Relaxed structures: Pa-3 PtAs2(110) on P31c Ge3N4(10-10)

1 cell of PtAs2(110) on 1 of Ge3N4(10-10), with [001] along [0001]; the film is strained by −1.0% and −3.2% in the plane and +1.8% along its normal. The learned potential PET-MAD placed the film on the substrate, for up to three pairs of terminations. DFT then relaxed up to 6 Å on each side of the interface, with the rest of the substrate held and the rest of the film rigid, and the same atoms of each slab alone.

The interface (44 As, 36 Ge, 48 N and 22 Pt atoms), relaxed in r2SCAN+rVV10:
150
Lattice="5.9356 0 0 0 8.2073 0 0 0 60.48" pbc="T T F"
Ge 5.858 0.799 7.867
N 1.714 1.063 8.013
N 2.252 4.078 8.222
N 0.108 7.285 8.449
N 4.511 1.734 8.497
Ge 2.747 2.467 8.561
N 3.145 6.63 8.839
Ge 1.814 7.738 9.108
Ge 2.812 4.948 9.685
Ge 4.748 6.827 9.671
Ge 4.685 1.698 10.41
N 4.598 5.161 10.397
N 3.068 2.528 10.511
N 1.698 0.004 10.883
N 0.208 2.604 10.918
N 4.726 8.18 10.918
N 1.564 5.278 11.061
Ge 5.91 4.372 11.397
Ge 1.727 1.727 11.464
Ge 1.751 6.816 12.046
Ge 4.731 7.851 12.69
N 0.26 6.886 13.107
N 3.227 6.915 13.124
N 5.563 4.104 13.221
N 1.616 1.777 13.293
N 4.583 1.226 13.611
Ge 5.935 2.436 13.901
Ge 5.935 5.526 14.326
Ge 2.967 1.423 14.486
Ge 2.967 6.54 14.911
N 1.616 5.329 15.201
N 4.583 5.88 15.519
N 2.595 0 15.591
N 0.26 2.811 15.688
N 3.227 2.782 15.705
Ge 1.762 3.767 16.159
Ge 4.73 2.712 16.768
Ge 2.967 0.245 17.375
Ge 4.73 5.831 17.351
N 4.583 1.101 17.642
N 3.227 6.717 17.943
N 1.767 4.104 17.96
N 4.735 4.104 17.96
N 0.26 6.717 17.977
N 1.616 1.101 18.278
Ge 5.935 0.245 18.545
Ge 1.762 5.831 18.569
Ge 1.762 2.712 19.152
Ge 4.73 3.767 19.761
N 0.26 2.782 20.215
N 3.227 2.811 20.232
N 5.563 0 20.329
N 1.616 5.88 20.401
N 4.583 5.329 20.719
Ge 5.935 6.54 21.009
Ge 5.935 1.423 21.433
Ge 2.967 5.526 21.594
Ge 2.967 2.436 22.019
N 1.616 1.226 22.308
N 4.583 1.777 22.626
N 2.595 4.104 22.698
N 0.26 6.915 22.796
N 3.227 6.886 22.812
Ge 1.761 7.861 23.29
Ge 4.729 6.843 23.86
Ge 4.736 1.739 24.448
Ge 3 4.369 24.476
N 4.614 5.226 24.719
N 4.716 0.013 25.047
N 0.298 2.63 24.994
N 3.24 2.63 25.03
N 1.768 8.174 25.107
N 1.691 5.24 25.429
Ge 0.077 4.376 25.523
Ge 1.778 1.718 25.617
Ge 1.785 6.83 26.424
Ge 4.585 7.906 26.852
N 5.582 4.104 27.291
N 0.118 6.845 27.259
N 1.582 1.772 27.44
N 4.461 1.351 27.603
N 3.178 7.001 27.624
Ge 5.891 2.394 27.962
As 5.384 5.541 28.361
Ge 2.953 1.714 28.697
Pt 3.175 7.825 29.97
As 1.143 4.802 30.143
As 5.601 2.921 30.233
Pt 3.313 3.721 30.155
As 0.824 7.899 30.739
As 3.998 5.825 31.216
As 3.869 0.628 32.109
Pt 0.267 1.648 32.193
As 2.536 2.618 32.216
Pt 0.324 5.859 32.208
As 2.572 5.827 33.169
As 5.519 3.757 33.373
As 0.953 0.615 34.343
Pt 3.242 3.753 34.348
As 5.523 6.884 34.342
Pt 3.237 7.858 34.345
As 0.973 3.759 35.319
As 3.939 1.705 35.515
Pt 0.274 1.708 36.498
As 3.931 4.847 36.496
Pt 0.275 5.808 36.495
As 2.551 6.775 36.492
As 2.546 1.709 37.478
As 5.517 7.858 37.672
As 5.519 2.795 38.658
Pt 3.24 3.761 38.654
As 0.961 4.723 38.654
Pt 3.244 7.861 38.653
As 0.973 7.863 39.636
As 3.939 5.809 39.832
As 3.931 0.744 40.813
Pt 0.275 1.704 40.812
As 2.551 2.672 40.81
Pt 0.274 5.811 40.815
As 2.546 5.813 41.795
As 5.517 3.755 41.989
As 0.961 0.62 42.971
Pt 3.244 3.757 42.97
As 5.519 6.898 42.975
Pt 3.24 7.865 42.971
As 0.973 3.759 43.953
As 3.939 1.705 44.149
Pt 0.274 1.708 45.132
As 3.931 4.847 45.13
Pt 0.275 5.808 45.129
As 2.551 6.775 45.127
As 2.546 1.709 46.112
As 5.517 7.858 46.306
As 5.519 2.83 47.258
Pt 3.241 3.788 47.268
As 0.95 4.771 47.318
Pt 3.238 7.841 47.296
As 0.957 7.829 48.273
As 3.92 5.8 48.567
Pt 0.262 1.719 49.342
As 2.521 2.648 49.326
As 3.962 0.757 49.417
Pt 0.272 5.825 49.564
As 2.534 5.751 50.616
As 5.482 3.7 50.767
As 1.04 0.706 51.505
Pt 3.104 3.53 51.476
Pt 3.307 7.913 51.456
As 5.506 6.938 51.768
As 1.015 2.945 52.632

The strained slab of Pa-3 PtAs2(110) alone (44 As and 22 Pt atoms), relaxed in r2SCAN+rVV10:
66
Lattice="5.9356 0 0 0 8.2073 0 0 0 38.4" pbc="T T F"
As 5.567 0.398 7.389
As 1.092 4.63 8.276
As 5.527 2.656 8.493
Pt 3.28 3.647 8.607
Pt 3.421 8.069 8.567
As 1.048 7.896 9.296
As 4.044 5.829 9.38
Pt 0.335 5.76 10.459
As 2.537 2.63 10.603
As 3.979 0.752 10.695
Pt 0.303 1.667 10.657
As 2.629 5.791 11.424
As 5.565 3.763 11.734
Pt 3.293 3.758 12.713
As 5.573 6.821 12.691
Pt 3.278 7.807 12.738
As 0.995 0.567 12.761
As 1.014 3.733 13.702
As 3.979 1.679 13.898
Pt 0.315 1.682 14.881
As 3.972 4.821 14.879
Pt 0.316 5.782 14.878
As 2.592 6.749 14.876
As 2.587 1.683 15.861
As 5.558 7.832 16.055
As 5.559 2.769 17.041
Pt 3.281 3.735 17.037
As 1.002 4.697 17.037
Pt 3.284 7.835 17.036
As 1.014 7.837 18.019
As 3.979 5.783 18.215
As 3.972 0.718 19.196
Pt 0.316 1.678 19.195
As 2.592 2.646 19.193
Pt 0.315 5.785 19.198
As 2.587 5.787 20.178
As 5.558 3.728 20.372
As 1.002 0.594 21.354
Pt 3.284 3.731 21.353
As 5.559 6.872 21.358
Pt 3.281 7.839 21.354
As 1.014 3.733 22.336
As 3.979 1.679 22.532
Pt 0.315 1.682 23.515
As 3.972 4.821 23.514
Pt 0.316 5.782 23.512
As 2.592 6.749 23.51
As 2.587 1.683 24.495
As 5.558 7.832 24.689
As 5.559 2.804 25.641
Pt 3.281 3.762 25.651
As 0.991 4.745 25.701
Pt 3.278 7.815 25.68
As 0.998 7.803 26.656
As 3.961 5.774 26.95
Pt 0.302 1.693 27.726
As 2.561 2.622 27.709
As 4.003 0.731 27.8
Pt 0.313 5.799 27.947
As 2.575 5.725 29
As 5.522 3.674 29.15
Pt 3.347 7.887 29.839
As 1.081 0.68 29.888
Pt 3.145 3.504 29.859
As 5.547 6.912 30.151
As 1.056 2.919 31.015
